Relaxed point defects in BaSi5GeN8 (Cc)

Each is one defect in a periodic cell, named by the atoms that it adds and removes. Nearby atoms may have rearranged, and its site needn't be the most stable one. Unless it was free, the lattice is the bulk crystal's, which may come from another functional.

B in place of one Si atom (BBa8Ge8N64Si39, charge -1), loosely relaxed in r2SCAN:
120
Lattice="-5.0735 0 8.3447 -4.3165 -9.4089 -8.3357 4.3165 -9.4089 8.3357" pbc="T T T"
Ba -2.503 -9.42 -3.677
N -2.79 -12.389 -3.122
N -2.869 -6.469 -3.071
Si -5.764 -10.934 -2.857
Si -5.79 -7.91 -2.934
N -5.36 -9.403 -2.309
N -5.389 -12.198 -1.71
N -5.349 -6.654 -1.746
Ge -3.706 -13.04 -1.621
Si -3.732 -6.056 -1.632
Si -1.661 -10.944 -0.354
N -2.357 -9.428 -0.439
Si -1.677 -7.908 -0.342
N -2.841 -12.205 -0.172
N -2.893 -6.648 -0.234
Ba -0.315 -14.144 0.518
Ba -5.041 -9.408 0.501
Ba -0.31 -4.684 0.521
N -5.339 -6.449 1.047
N -5.374 -12.371 1.113
N -0.635 -11.149 1.051
N -0.681 -7.663 1.111
N -0.64 -1.691 1.058
N -0.753 -17.087 1.233
Si -3.58 -15.641 1.341
Si -3.614 -12.588 1.338
Si -8.33 -10.915 1.313
Si -3.632 -6.218 1.301
Si -3.597 -3.177 1.344
Si -8.374 -7.896 1.379
N -3.212 -14.107 1.894
N -7.882 -9.417 1.891
N -3.212 -4.716 1.886
N -7.872 -12.198 2.434
N -3.175 -7.479 2.443
B -1.548 -17.281 2.543
N -3.049 -16.871 2.466
Si -6.25 -12.787 2.545
N -3.231 -11.318 2.46
Si -1.553 -8.071 2.548
N -7.94 -6.613 2.465
N -3.216 -1.914 2.451
Ge -1.547 -10.486 2.551
Ge -6.258 -5.794 2.55
Ge -1.551 -0.901 2.562
N -0.203 -14.092 3.717
N -4.893 -9.398 3.732
N -0.197 -4.7 3.725
N -0.8 -16.87 3.844
Si 0.437 -15.635 3.801
Si 0.498 -12.583 3.813
Si -4.211 -10.916 3.828
Si -4.202 -7.881 3.822
Si 0.495 -6.213 3.833
Si 0.486 -3.172 3.806
N -5.419 -12.184 3.94
N -0.721 -7.478 3.946
N -0.68 -11.316 3.998
N -5.39 -6.626 4
N -0.677 -1.911 3.982
Ba -2.842 -14.146 4.676
Ba 1.882 -9.405 4.704
Ba -2.839 -4.693 4.673
N -3.183 -17.088 5.243
N 1.523 -12.377 5.218
N -3.172 -7.668 5.227
N -3.216 -11.154 5.28
N 1.49 -6.455 5.284
N -3.215 -1.747 5.279
Si -6.131 -15.656 5.527
Si -6.157 -12.612 5.476
Si -1.454 -10.938 5.507
Si -1.463 -7.904 5.481
Si -6.174 -6.24 5.502
Si -6.159 -3.197 5.476
N -5.742 -14.117 6.059
N -1.06 -9.411 6.06
N -5.771 -4.712 6.055
N -1.068 -12.203 6.63
N -5.708 -11.342 6.61
N -5.774 -7.496 6.635
N -1 -6.648 6.621
N -5.707 -1.94 6.614
Ge -4.091 -17.746 6.738
N -5.766 -16.894 6.693
Ge 0.615 -13.044 6.72
Si -4.088 -10.748 6.716
Ge -4.086 -8.327 6.728
Si 0.621 -6.048 6.726
Si -4.087 -1.341 6.714
N -2.736 -14.134 7.887
N 1.951 -9.425 7.866
N -2.714 -4.732 7.908
Si -2.062 -15.661 7.979
Si -2.049 -12.618 7.995
Si 2.66 -10.933 7.995
Si -2.017 -6.248 8.007
Si -2.047 -3.204 7.996
N -3.256 -11.344 8.111
Si 2.643 -7.914 8.07
N 1.448 -6.629 8.123
N -3.264 -1.946 8.112
N -3.264 -16.902 8.197
N 1.489 -12.215 8.164
N -3.214 -7.502 8.178
Ba -0.652 -9.422 8.878
N -1.054 -12.384 9.444
N -0.987 -6.468 9.418
Si -4 -10.924 9.646
Si -3.99 -7.888 9.685
N -3.6 -9.417 10.236
N -3.546 -12.187 10.779
N -3.6 -6.628 10.812
Si -1.924 -12.784 10.882
Ge -1.908 -5.8 10.911
N -0.554 -9.393 12.036
Si 0.13 -10.914 12.145
Si 0.187 -7.89 12.13
N -1.095 -12.183 12.278
N -1.037 -6.64 12.35

B in place of one Si atom (BBa8Ge8N64Si39, charge +1), loosely relaxed in r2SCAN:
120
Lattice="-5.0735 0 8.3447 -4.3165 -9.4089 -8.3357 4.3165 -9.4089 8.3357" pbc="T T T"
Ba -2.456 -9.402 -3.651
N -2.777 -12.384 -3.102
N -2.871 -6.477 -3.055
Si -5.804 -7.892 -2.919
Si -5.782 -10.922 -2.805
N -5.336 -9.392 -2.34
N -5.382 -12.194 -1.708
N -5.357 -6.661 -1.728
Ge -3.698 -13.046 -1.604
Si -3.739 -6.066 -1.617
N -2.366 -9.425 -0.453
Si -1.66 -10.936 -0.355
Si -1.681 -7.911 -0.336
N -2.834 -12.205 -0.17
N -2.891 -6.641 -0.222
Ba -0.314 -14.105 0.514
Ba -5.006 -9.393 0.519
Ba -0.275 -4.793 0.459
N -0.636 -11.135 1.048
N -0.611 -1.783 1.003
N -5.37 -12.373 1.111
N -0.682 -7.673 1.116
N -5.34 -6.441 1.056
N -0.785 -17.074 1.287
Si -3.609 -15.621 1.332
Si -3.607 -12.582 1.339
Si -8.265 -10.931 1.312
Si -3.633 -6.219 1.31
Si -3.672 -3.225 1.277
Si -8.377 -7.89 1.407
N -3.22 -14.104 1.9
N -7.93 -9.427 1.896
N -3.219 -4.704 1.891
N -7.854 -12.206 2.442
N -3.277 -1.935 2.439
N -3.034 -16.831 2.491
N -3.231 -11.311 2.455
Ge -1.549 -10.481 2.55
N -3.175 -7.47 2.452
N -7.934 -6.623 2.493
Ge -1.528 -1.633 2.508
B -1.553 -16.944 2.55
Si -6.221 -12.802 2.55
Si -1.556 -8.075 2.554
Ge -6.255 -5.796 2.56
N -0.207 -14.092 3.731
N -4.9 -9.398 3.721
N -0.2 -4.698 3.731
N -0.828 -16.831 3.845
Si 0.458 -15.618 3.826
Si 0.488 -12.579 3.807
Si -4.208 -10.912 3.825
Si -4.203 -7.886 3.824
Si 0.49 -6.222 3.841
Si 0.567 -3.229 3.832
N -5.41 -12.188 3.946
N -0.684 -11.313 3.994
N -0.725 -7.48 3.952
N -5.388 -6.627 4.008
N -0.654 -1.944 4.022
Ba -2.858 -14.115 4.695
Ba 1.846 -9.391 4.674
Ba -2.88 -4.768 4.736
N 1.516 -12.375 5.213
N -3.174 -7.675 5.232
N -3.193 -17.091 5.262
N -3.22 -11.141 5.277
N 1.487 -6.451 5.291
N -3.216 -1.737 5.27
Si -6.137 -15.652 5.545
Si -6.138 -12.61 5.487
Si -1.46 -10.937 5.501
Si -1.465 -7.912 5.485
Si -6.176 -6.244 5.505
Si -6.172 -3.204 5.464
N -5.768 -4.711 6.044
N -5.744 -14.115 6.075
N -1.052 -9.416 6.064
N -1.086 -12.214 6.618
N -5.709 -11.331 6.607
N -5.772 -7.484 6.649
N -1.007 -6.653 6.626
N -5.71 -1.938 6.595
N -5.774 -16.889 6.721
Ge 0.589 -13.058 6.69
Si -4.09 -10.735 6.713
Ge -4.089 -8.325 6.734
Si 0.611 -6.052 6.727
Si -4.093 -1.333 6.716
Ge -4.102 -17.735 6.76
N -2.753 -14.14 7.89
Si 2.624 -10.946 7.929
N 1.97 -9.428 7.902
N -2.708 -4.732 7.898
Si -2.072 -15.662 7.994
Si -2.075 -12.621 7.977
Si -2.021 -6.252 8.012
Si -2.036 -3.21 7.998
N 1.458 -12.21 8.146
N -3.264 -11.342 8.106
Si 2.624 -7.903 8.087
N 1.427 -6.633 8.133
N -3.255 -1.947 8.102
N -3.274 -16.909 8.223
N -3.225 -7.493 8.183
Ba -0.704 -9.412 8.847
N -1.083 -12.385 9.435
N -1.001 -6.478 9.427
Si -4.003 -10.919 9.642
Si -3.992 -7.894 9.69
N -3.584 -9.419 10.234
N -3.561 -12.191 10.771
N -3.607 -6.629 10.819
Si -1.948 -12.79 10.879
Ge -1.915 -5.811 10.924
N -0.544 -9.373 12.005
Si 0.081 -10.897 12.18
Si 0.182 -7.867 12.152
N -1.109 -12.173 12.269
N -1.042 -6.636 12.368

B in place of one Si atom (BBa8Ge8N64Si39, atomic moments summing to 0.7 μB), loosely relaxed in r2SCAN:
120
Lattice="-5.0735 0 8.3447 -4.3165 -9.4089 -8.3357 4.3165 -9.4089 8.3357" pbc="T T T"
Ba -2.485 -9.424 -3.657
N -2.788 -12.396 -3.116
N -2.869 -6.478 -3.061
Si -5.802 -7.9 -2.923
Si -5.772 -10.935 -2.84
N -5.346 -9.398 -2.339
N -5.387 -12.192 -1.703
N -5.355 -6.662 -1.734
Ge -3.708 -13.045 -1.616
Si -3.736 -6.067 -1.622
Si -1.663 -10.944 -0.355
N -2.364 -9.432 -0.449
Si -1.679 -7.916 -0.339
N -2.839 -12.21 -0.173
N -2.894 -6.654 -0.228
Ba -0.313 -14.115 0.512
Ba -5.02 -9.407 0.503
Ba -0.304 -4.736 0.501
N -0.637 -11.148 1.049
N -0.63 -1.76 1.036
N -5.376 -12.375 1.114
N -0.683 -7.676 1.114
N -5.342 -6.454 1.055
N -0.779 -17.061 1.274
Si -3.605 -15.624 1.331
Si -3.615 -12.584 1.336
Si -8.312 -10.933 1.311
Si -3.634 -6.23 1.305
Si -3.623 -3.205 1.32
Si -8.375 -7.892 1.402
N -3.22 -14.105 1.897
N -7.928 -9.427 1.897
N -3.214 -4.724 1.883
N -7.865 -12.206 2.439
N -3.177 -7.485 2.448
B -1.554 -16.989 2.547
N -3.038 -16.83 2.488
Si -6.24 -12.798 2.55
N -3.233 -11.317 2.456
Ge -1.55 -10.486 2.55
N -7.933 -6.622 2.486
N -3.24 -1.952 2.458
Ge -1.543 -1.162 2.539
Si -1.556 -8.082 2.552
Ge -6.251 -5.796 2.56
N -0.204 -14.092 3.725
N -4.903 -9.403 3.728
N -0.196 -4.713 3.723
N -0.826 -16.829 3.843
Si 0.457 -15.62 3.82
Si 0.495 -12.581 3.812
Si -4.211 -10.917 3.827
Si -4.204 -7.89 3.825
Si 0.492 -6.229 3.837
Si 0.512 -3.205 3.813
N -5.415 -12.191 3.944
N -0.723 -7.49 3.95
N -0.683 -11.318 3.994
N -5.388 -6.629 4.007
N -0.683 -1.956 4.001
Ba -2.851 -14.125 4.691
Ba 1.863 -9.404 4.686
Ba -2.852 -4.714 4.689
N 1.518 -12.378 5.218
N -3.174 -7.681 5.23
N -3.192 -17.088 5.26
N -3.219 -11.151 5.278
N 1.487 -6.461 5.29
N -3.219 -1.739 5.28
Si -6.138 -15.658 5.539
Si -6.152 -12.618 5.48
Si -1.457 -10.942 5.504
Si -1.465 -7.915 5.484
Si -6.172 -6.245 5.509
Si -6.167 -3.203 5.472
N -5.744 -14.121 6.069
N -1.057 -9.42 6.068
N -5.774 -4.714 6.054
N -1.081 -12.215 6.623
N -5.711 -11.344 6.609
N -5.774 -7.498 6.642
N -1.008 -6.654 6.623
N -5.713 -1.939 6.606
N -5.774 -16.893 6.714
Ge 0.601 -13.053 6.708
Si -4.09 -10.748 6.715
Ge -4.089 -8.333 6.732
Si 0.61 -6.052 6.723
Si -4.093 -1.344 6.718
Ge -4.102 -17.744 6.756
N -2.747 -14.143 7.891
N 1.967 -9.431 7.904
N -2.713 -4.735 7.908
Si -2.068 -15.667 7.991
Si -2.059 -12.627 7.989
Si 2.647 -10.949 7.973
Si -2.025 -6.254 8.009
Si -2.045 -3.21 7.998
N -3.261 -11.352 8.109
Si 2.624 -7.907 8.082
N 1.43 -6.632 8.128
N -3.259 -1.947 8.11
N -3.274 -16.908 8.217
N 1.47 -12.216 8.155
N -3.219 -7.506 8.181
Ba -0.678 -9.429 8.862
N -1.065 -12.392 9.441
N -0.998 -6.478 9.424
Si -4.003 -10.926 9.643
Si -3.992 -7.898 9.686
N -3.589 -9.424 10.234
N -3.554 -12.193 10.773
N -3.602 -6.64 10.818
Si -1.934 -12.79 10.883
Ge -1.916 -5.811 10.919
N -0.54 -9.384 12.012
Si 0.182 -7.878 12.149
Si 0.112 -10.913 12.157
N -1.107 -12.175 12.276
N -1.043 -6.642 12.362
